Relaxed structures from a DFT study of an O vacancy in a stack of amorphous ZrO2 between Pt(111) electrodes

They can include metastable forms and reference structures, such as a clean host or a free molecule. Learned potentials proposed many of the starting structures, and made any amorphous part.

A periodic cell (O89Pt75Zr45), relaxed in r2SCAN:
209
Lattice="10.0476 0 0 0.3865 10.0402 0 0.5247 0.1948 28.5587" pbc="T T T"
Pt 5.488 2.561 0.027
Pt 3.531 4.553 0.038
Pt 6.224 5.254 0.006
Pt 4.337 7.206 0.004
Pt 8.216 3.214 0.053
Pt 8.964 5.837 0.096
Pt 5.131 9.915 0.086
Pt 7.014 7.905 0.217
Pt 1.68 0.709 2.211
Pt 1.282 8.095 2.162
Pt 9.016 0.045 2.27
Pt 4.31 1.451 2.285
Pt 7.059 2.105 2.329
Pt 9.754 2.733 2.338
Pt 2.388 3.42 2.311
Pt 5.121 4.117 2.314
Pt 3.166 6.091 2.291
Pt 3.991 8.774 2.322
Pt 7.812 4.773 2.388
Pt 0.515 5.424 2.365
Pt 5.887 6.771 2.397
Pt 8.637 7.422 2.397
Pt 6.705 9.513 2.364
Pt 1.263 2.27 4.535
Pt 2.798 7.642 4.508
Pt 0.89 9.629 4.546
Pt 3.186 0.278 4.554
Pt 5.909 0.982 4.563
Pt 8.605 1.606 4.578
Pt 3.964 2.983 4.56
Pt 6.677 3.637 4.607
Pt 9.399 4.314 4.606
Pt 2.049 4.975 4.635
Pt 4.752 5.656 4.574
Pt 5.55 8.337 4.578
Pt 8.264 9.008 4.613
Pt 7.501 6.318 4.669
Pt 10.183 7.001 4.659
Pt 10.16 1.153 6.817
Pt 2.805 1.82 6.792
Pt 5.533 2.507 6.83
Pt 4.369 7.213 6.767
Pt 7.075 7.877 6.841
Pt 2.376 9.178 6.83
Pt 5.147 9.906 6.767
Pt 7.488 0.532 6.906
Pt 8.24 3.174 6.85
Pt 0.922 3.823 6.85
Pt 3.615 4.519 6.876
Pt 6.317 5.162 6.856
Pt 1.673 6.534 6.906
Pt 9.046 5.819 6.974
Pt 9.716 8.521 6.995
Pt 3.984 8.785 9.028
Pt 4.39 1.378 9.115
Pt 9.77 2.698 9.115
Pt 3.277 6.086 9.126
Pt 5.905 6.722 9.073
Pt 6.64 9.42 9.106
Pt 1.681 0.708 9.166
Pt 2.475 3.303 9.208
Pt 5.157 4.009 9.199
Pt 7.81 4.634 9.229
Pt 0.528 5.331 9.201
Pt 1.223 8.094 9.21
Pt 8.951 0.088 9.27
Pt 7.039 2.039 9.294
Pt 8.508 7.351 9.275
O 0.983 5.051 11.216
O 3.616 6.565 11.255
O 8.054 6.925 11.338
O 0.945 7.998 11.254
O 9.278 0.337 11.38
Zr 1.164 1.623 11.67
Zr 2.949 4.595 11.67
Zr 5.774 6.435 11.729
O 4.135 10.066 11.734
Zr 9.086 4.913 11.804
Zr 2.891 8.454 11.856
Zr 9.219 8.437 12.233
Zr 7.884 1.641 12.32
O 9.749 2.835 12.281
O 4.941 4.653 12.32
O 7.517 3.731 12.354
O 7.415 9.621 12.375
O 2.62 2.766 12.576
O 1.76 10.053 12.799
O 5.1 7.943 12.981
Zr 5.123 0.124 13.133
O 5.939 1.953 13.158
O 9.676 6.193 13.251
O 6.733 6.002 13.46
O 2.457 5.148 13.652
O 2.34 7.8 13.673
Zr 6.17 3.999 13.9
O 8.366 1.118 14.21
O 9.758 8.586 14.22
Zr 2.492 3.288 14.648
Zr 1.067 6.425 14.607
O 3.544 0.205 14.699
O 1.127 1.832 14.673
Zr 1.907 9.64 14.801
Zr 5.824 7.296 14.886
O 4.512 3.325 15.019
O 6.427 9.411 15.024
O 7.979 3.875 15.179
Zr 9.336 2.33 15.521
O 0.96 4.425 15.484
O 5.775 5.376 15.736
O 7.646 7.294 15.726
Zr 8.491 9.297 15.736
O 1.702 7.834 16.029
O 10.063 0.253 16.117
O 4.502 7.876 16.309
Zr 7.751 5.416 16.645
Zr 5.025 9.969 16.567
O 7.867 1.139 16.904
O 2.69 3.148 16.887
O 9.667 5.878 16.947
Zr 4.747 3.942 17.043
O 4.968 1.751 17.422
O 9.846 2.742 17.471
O 3.237 9.982 17.502
Zr 1.031 4.409 17.64
O 9.085 8.661 17.566
O 6.734 3.898 17.736
Zr 2.914 7.685 17.73
O 3.876 5.556 17.823
O 6.269 9.228 18.001
Zr 9.69 0.471 18.143
O 1.571 6.313 18.398
O 7.663 6.453 18.495
Zr 2.939 1.854 18.702
Zr 6.776 1.921 18.67
O 1.2 8.768 18.835
Zr 9.771 7.205 18.862
O 4.433 3.35 19.185
O 1.105 1.156 19.322
O 1.903 3.618 19.299
O 4.128 7.641 19.375
Zr 6.215 7.816 19.393
O 8.251 0.61 19.556
O 9.688 5.108 19.63
Zr 3.996 5.249 19.953
O 7.599 3.071 20.109
O 5.883 5.844 20.082
Zr 7.689 4.951 20.176
O 5.848 1.168 20.299
O 3.322 0.794 20.424
O 8.343 7.993 20.48
Zr 1.945 9.536 20.664
O 2.346 5.54 21.008
Zr 0.922 4.107 21.107
O 0.785 7.685 21.177
O 6.039 8.777 21.202
Zr 7.672 10.075 21.306
Zr 4.464 1.882 21.768
O 4.787 3.837 21.81
O 10.437 0.364 21.947
O 2.168 2.743 21.894
O 8.057 5.57 22.059
O 4.366 6.481 22.084
O 3.117 8.696 22.09
O 9.66 3.087 22.342
Zr 9.242 7.315 22.448
O 10.501 5.512 22.675
Zr 2.248 6.764 22.674
O 6.212 1.052 22.788
Zr 4.941 8.311 22.839
O 8.212 9.029 23.092
Zr 1.031 1.707 23.241
Zr 5.007 5.069 23.445
O 3.377 1.312 23.505
Zr 8.897 4.344 23.765
O 2.893 5.066 23.792
O 0.893 7.89 23.823
O 6.791 4.084 23.984
O 5.907 6.858 24.057
O 8.958 1.374 24.249
O 3.504 7.659 24.435
O 8.879 6.295 24.473
O 5.446 9.429 24.564
Zr 7.124 0.323 24.666
O 0.845 3.368 24.819
O 1.373 0.581 25.132
Zr 3.762 0.944 25.413
O 5.713 1.792 25.447
O 4.639 4.609 25.482
Zr 1.828 8.458 25.49
Zr 2.522 4.488 25.686
O 8.507 3.665 25.803
Zr 5.325 7.693 25.834
O 7.271 8.517 25.862
Zr 9.735 1.95 26.048
Zr 6.434 3.694 26.002
O 2.074 6.396 26.341
Zr 8.552 7.026 26.251
O 3.095 2.58 26.39
O 3.659 9.188 26.432
O 8.06 0.871 26.505
O 6.736 5.898 26.488
O 10.067 8.415 26.46
Pt 3.303 2.127 28.44
Pt 2.13 6.661 28.435
Pt 3.012 9.425 28.445
Pt 7.913 0.737 28.539
Pt 1.328 4.054 28.52
Pt 10.289 8.73 28.516
Pt 0.616 1.397 28.556

A periodic cell (O89Pt75Zr45), relaxed in r2SCAN:
209
Lattice="10.0476 0 0 0.3865 10.0402 0 0.5247 0.1948 28.5587" pbc="T T T"
Pt 0.8 3.766 0.018
Pt 6.219 5.169 0.027
Pt 4.33 7.12 0.009
Pt 5.472 2.475 0.051
Pt 8.207 3.142 0.085
Pt 3.515 4.464 0.067
Pt 8.956 5.766 0.131
Pt 5.115 9.834 0.115
Pt 7 7.828 0.23
Pt 1.655 0.665 2.244
Pt 1.264 8.046 2.191
Pt 4.295 1.394 2.325
Pt 5.11 4.068 2.34
Pt 3.15 6.043 2.318
Pt 3.965 8.722 2.346
Pt 9.386 10.042 2.292
Pt 7.047 2.055 2.358
Pt 9.742 2.674 2.376
Pt 2.38 3.371 2.353
Pt 7.801 4.718 2.418
Pt 0.498 5.37 2.407
Pt 5.868 6.721 2.416
Pt 8.621 7.379 2.42
Pt 6.694 9.465 2.377
Pt 2.774 7.623 4.545
Pt 3.162 0.253 4.595
Pt 5.895 0.954 4.591
Pt 8.592 1.586 4.625
Pt 1.248 2.25 4.583
Pt 3.948 2.959 4.597
Pt 6.656 3.611 4.637
Pt 9.378 4.29 4.647
Pt 4.731 5.637 4.609
Pt 5.529 8.317 4.593
Pt 8.248 8.989 4.636
Pt 0.87 9.609 4.589
Pt 2.031 4.959 4.67
Pt 7.475 6.297 4.686
Pt 10.158 6.984 4.691
Pt 2.786 1.827 6.838
Pt 4.348 7.226 6.797
Pt 5.133 9.906 6.794
Pt 7.477 0.535 6.943
Pt 10.142 1.164 6.874
Pt 5.515 2.507 6.861
Pt 8.22 3.18 6.897
Pt 0.893 3.831 6.893
Pt 3.588 4.529 6.909
Pt 6.295 5.169 6.883
Pt 1.641 6.544 6.946
Pt 7.058 7.885 6.862
Pt 2.349 9.191 6.879
Pt 9.01 5.834 6.994
Pt 9.697 8.53 7.053
Pt 4.366 1.423 9.148
Pt 5.897 6.757 9.101
Pt 3.966 8.837 9.055
Pt 6.629 9.453 9.133
Pt 1.666 0.766 9.24
Pt 9.748 2.727 9.192
Pt 2.443 3.36 9.249
Pt 5.138 4.051 9.208
Pt 0.48 5.366 9.221
Pt 3.242 6.145 9.151
Pt 8.947 0.133 9.346
Pt 7.023 2.071 9.321
Pt 7.8 4.676 9.259
Pt 8.514 7.403 9.321
Pt 1.218 8.165 9.274
O 0.781 5.122 11.244
O 3.579 6.708 11.288
O 0.983 8.09 11.342
O 8.079 6.988 11.379
O 9.291 0.441 11.472
Zr 2.796 4.774 11.667
Zr 5.723 6.499 11.743
O 4.216 10.071 11.733
Zr 1.093 1.757 11.758
Zr 2.889 8.56 12.033
Zr 8.978 5.052 12.078
O 7.378 3.781 12.213
O 4.818 4.766 12.336
Zr 9.258 8.481 12.317
Zr 7.871 1.731 12.371
O 7.464 9.669 12.469
O 2.552 2.94 12.606
O 9.681 2.929 12.559
O 1.442 0.173 12.874
O 5.141 7.986 13.059
Zr 5.157 0.147 13.167
O 5.915 2.006 13.218
O 6.761 6.013 13.425
O 9.66 6.41 13.383
O 2.249 5.328 13.558
Zr 6.044 4.033 13.861
O 2.389 7.968 13.877
O 8.326 1.227 14.297
O 9.843 8.798 14.294
Zr 2.393 3.573 14.642
O 3.656 0.177 14.703
O 1.245 1.93 14.759
Zr 1.094 6.614 14.832
Zr 5.961 7.328 14.93
O 7.844 3.928 14.954
Zr 1.966 9.871 14.958
O 4.391 3.49 15.05
O 6.491 9.507 15.106
O 0.599 4.327 15.323
Zr 9.358 2.537 15.453
O 7.751 7.34 15.663
Zr 8.54 9.469 15.722
O 5.791 5.46 15.759
O 10.033 0.566 16.249
O 2.56 5.747 16.209
O 1.603 8.194 16.198
Zr 7.854 5.276 16.593
O 4.797 7.908 16.626
Zr 5.088 10.069 16.586
O 9.783 6.207 16.768
O 7.873 1.304 17.044
O 2.554 3.357 17.033
Zr 4.587 4.184 17.045
O 2.763 0.161 17.223
O 9.153 3.69 17.231
O 4.863 1.902 17.404
Zr 0.914 4.652 17.499
Zr 2.897 7.409 17.513
O 9.014 8.829 17.579
O 6.495 3.938 17.674
O 6.267 9.446 18.153
Zr 9.626 0.603 18.279
O 4.361 5.822 18.296
O 7.687 6.441 18.395
Zr 2.838 1.783 18.498
O 1.514 6.387 18.544
Zr 6.688 2.016 18.645
O 0.887 2.147 18.786
Zr 9.718 7.378 18.763
Zr 5.721 7.663 18.926
O 1.045 9.048 18.992
O 3.988 3.304 19.341
O 3.756 8.085 19.316
O 9.83 4.983 19.562
O 8.202 0.783 19.668
O 7.352 3.298 20.062
O 3.09 0.731 20.239
O 5.719 1.19 20.247
Zr 7.793 5.129 20.153
O 6.008 6.032 20.255
Zr 4.275 5.016 20.358
O 8.701 7.927 20.526
Zr 2.261 9.106 20.679
O 6.02 8.517 20.871
O 2.445 5.35 20.972
Zr 7.494 9.854 21.117
Zr 0.844 4.115 21.188
O 1.089 7.505 21.336
Zr 4.295 1.772 21.631
O 2.146 2.694 21.704
O 0.671 0.224 21.79
O 4.894 3.686 21.912
O 8.298 5.535 22.059
O 4.449 6.296 22.185
O 3.403 8.572 22.263
O 9.682 2.992 22.394
Zr 9.408 7.28 22.482
O 5.935 0.63 22.653
O 10.659 5.38 22.789
Zr 2.408 6.587 22.807
Zr 5.277 8.164 22.779
O 8.065 8.84 22.991
Zr 1.057 1.545 23.131
O 3.28 1.309 23.441
Zr 5.122 4.918 23.608
O 2.983 4.814 23.832
Zr 8.999 4.261 23.879
O 1.026 7.783 23.876
O 6.905 3.972 24.029
O 6.046 6.719 24.079
O 8.971 1.114 24.189
O 8.982 6.212 24.528
Zr 7.086 0.179 24.631
O 3.6 7.329 24.601
O 5.395 9.273 24.56
O 0.858 3.229 24.851
O 1.409 0.452 25.091
Zr 3.714 0.826 25.324
O 5.705 1.669 25.325
O 4.718 4.438 25.577
Zr 1.893 8.255 25.604
Zr 2.546 4.306 25.731
O 8.579 3.478 25.835
O 7.288 8.438 25.829
Zr 5.317 7.568 25.858
Zr 9.781 1.702 25.986
Zr 6.52 3.477 26.077
Zr 8.564 6.961 26.292
O 3.117 2.41 26.413
O 1.98 6.198 26.367
O 3.668 9.113 26.438
O 7.997 0.82 26.475
O 6.803 5.758 26.512
O 10.085 8.369 26.464
Pt 7.894 0.661 28.535
Pt 0.594 1.318 28.543
Pt 3.294 2.023 28.487
Pt 2.113 6.57 28.468
Pt 10.273 8.66 28.539
Pt 2.992 9.329 28.47

A periodic cell (O89Pt75Zr45), relaxed in HSE06:
209
Lattice="10.0476 0 0 0.3865 10.0402 0 0.5247 0.1948 28.5587" pbc="T T T"
Pt 5.559 2.469 0.046
Pt 6.261 5.168 0.048
Pt 4.376 7.117 0.004
Pt 9.828 8.415 0.005
Pt 8.282 3.103 0.087
Pt 3.538 4.448 0.096
Pt 9.004 5.72 0.188
Pt 5.163 9.804 0.153
Pt 7.057 7.782 0.313
Pt 1.669 0.577 2.242
Pt 1.293 7.989 2.223
Pt 4.247 1.414 2.266
Pt 9.765 2.651 2.347
Pt 2.359 3.348 2.308
Pt 3.2 6.035 2.295
Pt 4.011 8.711 2.34
Pt 6.761 9.52 2.333
Pt 9.45 10.005 2.305
Pt 7.058 2.096 2.353
Pt 5.09 4.063 2.351
Pt 0.567 5.334 2.418
Pt 5.883 6.711 2.444
Pt 7.79 4.703 2.463
Pt 8.662 7.323 2.483
Pt 5.856 0.979 4.519
Pt 1.224 2.264 4.521
Pt 2.837 7.634 4.526
Pt 3.123 0.242 4.584
Pt 8.57 1.625 4.587
Pt 3.915 2.934 4.568
Pt 9.396 4.306 4.634
Pt 4.789 5.663 4.619
Pt 5.596 8.347 4.558
Pt 8.263 9.023 4.618
Pt 6.628 3.624 4.661
Pt 2.092 4.986 4.652
Pt 7.51 6.299 4.748
Pt 0.852 9.585 4.67
Pt 10.179 6.97 4.76
Pt 5.126 9.949 6.721
Pt 2.729 1.846 6.797
Pt 5.502 2.526 6.818
Pt 4.398 7.259 6.787
Pt 7.472 0.592 6.879
Pt 10.102 1.217 6.855
Pt 8.246 3.243 6.876
Pt 0.936 3.899 6.865
Pt 3.63 4.562 6.877
Pt 6.34 5.175 6.914
Pt 7.067 7.902 6.858
Pt 2.304 9.212 6.914
Pt 9.078 5.863 7.047
Pt 1.705 6.591 6.957
Pt 9.644 8.556 7.136
Pt 3.973 8.905 8.995
Pt 6.634 9.492 9.049
Pt 4.42 1.492 9.091
Pt 9.773 2.752 9.131
Pt 5.908 6.793 9.106
Pt 1.687 0.825 9.228
Pt 7.065 2.11 9.236
Pt 2.488 3.411 9.203
Pt 5.162 4.103 9.189
Pt 3.252 6.236 9.171
Pt 7.842 4.718 9.262
Pt 0.509 5.403 9.252
Pt 1.23 8.22 9.333
Pt 8.974 0.136 9.379
Pt 8.521 7.455 9.386
O 0.816 5.095 11.224
O 3.587 6.695 11.259
O 0.985 8.104 11.349
O 9.27 0.439 11.442
O 8.034 6.979 11.377
Zr 1.09 1.734 11.73
Zr 2.809 4.753 11.66
Zr 5.716 6.473 11.746
O 4.228 10.027 11.744
Zr 8.995 5.016 12.004
Zr 2.89 8.55 12.029
O 7.393 3.767 12.253
O 4.811 4.745 12.327
Zr 9.231 8.46 12.289
Zr 7.872 1.718 12.392
O 9.679 2.911 12.471
O 7.468 9.668 12.48
O 2.514 2.936 12.595
O 1.448 0.177 12.868
O 5.143 7.961 13.058
Zr 5.156 0.123 13.173
O 5.913 1.984 13.213
O 9.655 6.374 13.316
O 6.709 5.985 13.443
O 2.238 5.313 13.546
Zr 6.039 4.013 13.864
O 2.365 7.965 13.854
O 8.34 1.228 14.287
O 9.795 8.751 14.256
Zr 2.364 3.567 14.633
O 3.659 0.154 14.699
O 1.235 1.918 14.787
Zr 1.072 6.613 14.784
Zr 5.937 7.302 14.932
O 4.361 3.503 15.047
O 7.804 3.878 14.995
Zr 1.977 9.869 14.951
O 6.48 9.485 15.114
O 0.57 4.293 15.31
Zr 9.341 2.511 15.497
O 7.716 7.311 15.659
Zr 8.533 9.437 15.69
O 5.779 5.441 15.779
O 9.999 0.52 16.22
O 2.479 5.745 16.184
O 1.587 8.186 16.159
Zr 7.83 5.257 16.592
O 4.733 7.883 16.579
Zr 5.077 10.031 16.596
O 9.747 6.192 16.74
O 7.868 1.295 17.044
O 2.543 3.373 17.043
Zr 4.583 4.16 17.045
O 2.75 0.159 17.181
O 9.143 3.697 17.236
O 4.853 1.87 17.415
Zr 0.889 4.67 17.462
Zr 2.854 7.381 17.479
O 8.982 8.796 17.543
O 6.468 3.917 17.68
O 6.208 9.357 18.153
Zr 9.574 0.555 18.258
O 4.301 5.797 18.281
O 7.691 6.396 18.409
Zr 2.808 1.77 18.456
O 1.456 6.39 18.517
O 0.86 2.04 18.705
Zr 6.694 2.025 18.656
Zr 9.666 7.359 18.739
Zr 5.638 7.599 18.932
O 0.979 9.017 19.001
O 3.697 8.077 19.273
O 3.93 3.281 19.359
O 8.151 0.727 19.648
O 9.829 4.957 19.598
O 7.395 3.29 20.049
O 3.051 0.726 20.206
O 5.711 1.217 20.233
Zr 7.791 5.122 20.171
O 5.968 5.934 20.208
Zr 4.235 4.968 20.389
O 8.686 7.903 20.527
Zr 2.208 9.117 20.657
O 5.997 8.396 20.84
O 2.423 5.376 20.997
Zr 7.406 9.775 21.064
Zr 0.827 4.167 21.244
O 1.065 7.534 21.374
Zr 4.224 1.736 21.593
O 2.101 2.705 21.705
O 0.694 0.248 21.808
O 4.847 3.663 21.935
O 8.303 5.558 22.071
O 4.442 6.316 22.181
O 3.373 8.587 22.215
O 5.613 0.353 22.508
O 9.68 3.027 22.455
Zr 9.399 7.315 22.497
O 10.647 5.426 22.823
Zr 2.404 6.639 22.816
Zr 5.22 8.262 22.807
O 8.08 8.928 22.97
Zr 1.041 1.564 23.147
O 3.249 1.351 23.469
Zr 5.104 4.955 23.588
Zr 8.978 4.31 23.892
O 2.979 4.906 23.874
O 1.011 7.806 23.904
O 6.896 4.046 24.028
O 5.987 6.773 24.103
O 8.999 1.114 24.25
O 8.97 6.24 24.57
O 3.587 7.469 24.561
O 5.445 9.314 24.658
Zr 7.548 10.193 24.768
O 0.894 3.251 24.898
O 1.426 0.464 25.12
Zr 3.73 0.838 25.321
O 5.799 1.667 25.299
O 4.723 4.446 25.552
Zr 1.888 8.302 25.61
O 8.559 3.461 25.801
Zr 2.572 4.327 25.757
Zr 5.313 7.607 25.864
O 7.323 8.405 25.87
Zr 9.819 1.759 26.015
Zr 6.514 3.522 26.062
O 3.184 2.421 26.412
O 2.097 6.241 26.405
Zr 8.571 6.929 26.357
O 8.097 0.748 26.525
O 10.115 8.296 26.531
O 3.664 9.133 26.471
O 6.831 5.72 26.555
Pt 3.41 2.045 28.429
Pt 2.165 6.541 28.449
Pt 7.94 0.612 28.532
Pt 1.355 3.918 28.506
Pt 3.067 9.374 28.46
Pt 0.647 1.292 28.551

A periodic cell (O89Pt75Zr45), relaxed in HSE06:
209
Lattice="10.0476 0 0 0.3865 10.0402 0 0.5247 0.1948 28.5587" pbc="T T T"
Pt 5.532 2.559 0.038
Pt 6.245 5.257 0.017
Pt 4.355 7.194 0.004
Pt 8.26 3.182 0.057
Pt 3.526 4.537 0.062
Pt 5.151 9.883 0.135
Pt 8.983 5.801 0.15
Pt 7.048 7.868 0.279
Pt 1.673 0.616 2.198
Pt 4.238 1.473 2.228
Pt 1.286 8.036 2.19
Pt 9.055 0.017 2.255
Pt 7.042 2.15 2.311
Pt 9.754 2.706 2.305
Pt 2.346 3.398 2.256
Pt 5.078 4.13 2.326
Pt 3.186 6.082 2.276
Pt 4.01 8.761 2.317
Pt 6.744 9.575 2.318
Pt 7.771 4.762 2.42
Pt 0.553 5.385 2.371
Pt 5.883 6.782 2.422
Pt 8.656 7.378 2.448
Pt 3.148 0.274 4.54
Pt 5.859 1.027 4.483
Pt 8.56 1.649 4.527
Pt 1.214 2.286 4.463
Pt 3.901 2.972 4.519
Pt 2.851 7.656 4.49
Pt 6.632 3.669 4.62
Pt 9.388 4.341 4.583
Pt 2.082 5.003 4.617
Pt 4.787 5.686 4.582
Pt 5.613 8.373 4.555
Pt 8.269 9.041 4.577
Pt 0.865 9.611 4.607
Pt 7.518 6.335 4.724
Pt 10.197 6.993 4.721
Pt 2.731 1.846 6.741
Pt 5.143 9.953 6.693
Pt 7.476 0.587 6.814
Pt 10.113 1.207 6.781
Pt 5.498 2.536 6.765
Pt 8.236 3.242 6.816
Pt 0.941 3.905 6.809
Pt 3.631 4.566 6.843
Pt 4.428 7.252 6.756
Pt 6.335 5.181 6.886
Pt 1.72 6.598 6.922
Pt 7.096 7.888 6.859
Pt 2.338 9.208 6.855
Pt 9.09 5.851 7.019
Pt 9.676 8.551 7.054
Pt 4.416 1.45 9.042
Pt 9.787 2.751 9.024
Pt 3.994 8.866 8.963
Pt 6.651 9.463 9.016
Pt 3.293 6.209 9.132
Pt 5.934 6.767 9.111
Pt 8.972 0.113 9.242
Pt 1.688 0.768 9.171
Pt 7.058 2.091 9.18
Pt 2.476 3.365 9.151
Pt 5.151 4.059 9.158
Pt 7.835 4.686 9.214
Pt 0.546 5.384 9.221
Pt 1.208 8.156 9.28
Pt 8.528 7.385 9.36
O 0.936 5.155 11.196
O 3.614 6.64 11.218
O 9.235 0.458 11.281
O 0.916 8.092 11.299
O 8.168 6.968 11.422
Zr 2.913 4.649 11.587
Zr 1.138 1.691 11.653
Zr 5.744 6.443 11.736
Zr 2.867 8.54 11.801
O 4.104 10.114 11.794
Zr 9.092 4.945 11.937
Zr 9.148 8.66 12.147
Zr 7.821 1.738 12.243
O 9.684 2.871 12.172
O 7.338 9.729 12.239
O 7.444 3.781 12.321
O 4.88 4.694 12.305
O 2.541 2.857 12.549
O 1.31 0.126 12.846
O 5.147 7.966 12.982
Zr 5.122 0.135 13.145
O 5.921 1.978 13.182
O 2.406 5.229 13.487
O 6.685 5.987 13.468
O 9.674 5.706 13.601
O 2.412 7.939 13.656
Zr 6.105 4.007 13.892
O 8.378 1.044 14.057
O 9.643 8.409 14.107
Zr 1.177 6.545 14.534
Zr 2.466 3.458 14.633
O 3.569 0.246 14.731
O 1.01 2.125 14.752
Zr 1.99 9.713 14.819
Zr 5.807 7.267 14.892
O 4.435 3.352 15.001
O 6.437 9.368 15.016
O 7.863 3.782 15.183
Zr 9.154 2.207 15.532
O 5.709 5.351 15.738
Zr 8.494 9.173 15.701
O 1.688 4.992 15.773
O 7.606 7.231 15.763
O 10.031 0.218 16.03
O 1.707 7.96 16.001
O 4.482 7.84 16.309
Zr 5.038 9.925 16.593
Zr 7.695 5.343 16.663
O 7.865 1.053 16.869
O 2.691 3.04 16.944
O 9.579 5.661 17.033
Zr 4.69 3.903 17.054
O 4.998 1.713 17.39
O 9.865 2.745 17.379
O 9.11 8.591 17.515
O 3.232 9.976 17.469
O 6.663 3.844 17.704
Zr 1.082 4.376 17.663
Zr 2.88 7.63 17.723
O 3.889 5.475 17.988
O 6.289 9.191 17.992
Zr 9.688 0.393 18.108
O 1.511 6.308 18.379
O 7.615 6.422 18.525
Zr 2.904 1.791 18.69
Zr 6.756 1.895 18.684
Zr 9.729 7.144 18.864
O 1.158 8.723 18.855
O 4.442 3.192 19.235
O 1.095 1.09 19.278
O 1.905 3.595 19.35
O 4.086 7.822 19.31
Zr 6.107 7.794 19.38
O 8.262 0.612 19.519
O 9.656 5.14 19.747
O 7.529 3.114 20.077
Zr 4.012 5.012 20.071
O 5.82 5.831 20.092
Zr 7.658 4.984 20.23
O 5.873 1.086 20.291
O 3.304 0.772 20.449
O 8.41 7.99 20.497
Zr 1.967 9.483 20.662
O 2.359 5.514 21.025
Zr 0.908 4.108 21.151
O 0.832 7.668 21.244
O 6.055 8.696 21.212
Zr 7.692 9.986 21.276
Zr 4.497 1.808 21.754
O 4.779 3.784 21.834
O 0.441 0.35 21.93
O 2.136 2.747 21.937
O 8.045 5.586 22.108
O 4.373 6.429 22.135
O 3.151 8.646 22.082
O 9.643 3.086 22.382
Zr 9.283 7.302 22.476
O 10.504 5.5 22.704
Zr 2.264 6.748 22.693
O 6.239 0.979 22.758
Zr 4.948 8.255 22.861
O 8.242 9.005 23.082
Zr 1.021 1.685 23.242
O 3.428 1.278 23.479
Zr 4.997 5.031 23.493
Zr 8.882 4.356 23.781
O 2.898 5.067 23.843
O 0.914 7.852 23.861
O 6.785 4.074 23.998
O 5.876 6.814 24.113
O 8.993 1.311 24.267
O 3.508 7.674 24.446
O 8.899 6.279 24.525
O 5.466 9.396 24.568
Zr 7.147 0.296 24.655
O 0.869 3.328 24.851
O 1.424 0.538 25.107
Zr 3.772 0.907 25.381
O 5.74 1.753 25.425
O 4.647 4.531 25.495
Zr 1.848 8.439 25.51
Zr 2.533 4.449 25.717
O 8.5 3.617 25.775
Zr 5.346 7.699 25.858
O 7.292 8.49 25.851
Zr 6.44 3.644 26.007
Zr 9.739 1.942 26.051
Zr 8.551 7.013 26.291
O 3.12 2.53 26.381
O 2.131 6.371 26.378
O 3.683 9.172 26.45
O 8.081 0.849 26.506
O 6.756 5.859 26.532
O 10.099 8.354 26.504
Pt 3.373 2.14 28.378
Pt 2.148 6.625 28.416
Pt 3.063 9.461 28.422
Pt 7.931 0.7 28.501
Pt 0.641 1.371 28.536
Pt 1.327 4.009 28.46
Pt 10.344 8.688 28.523
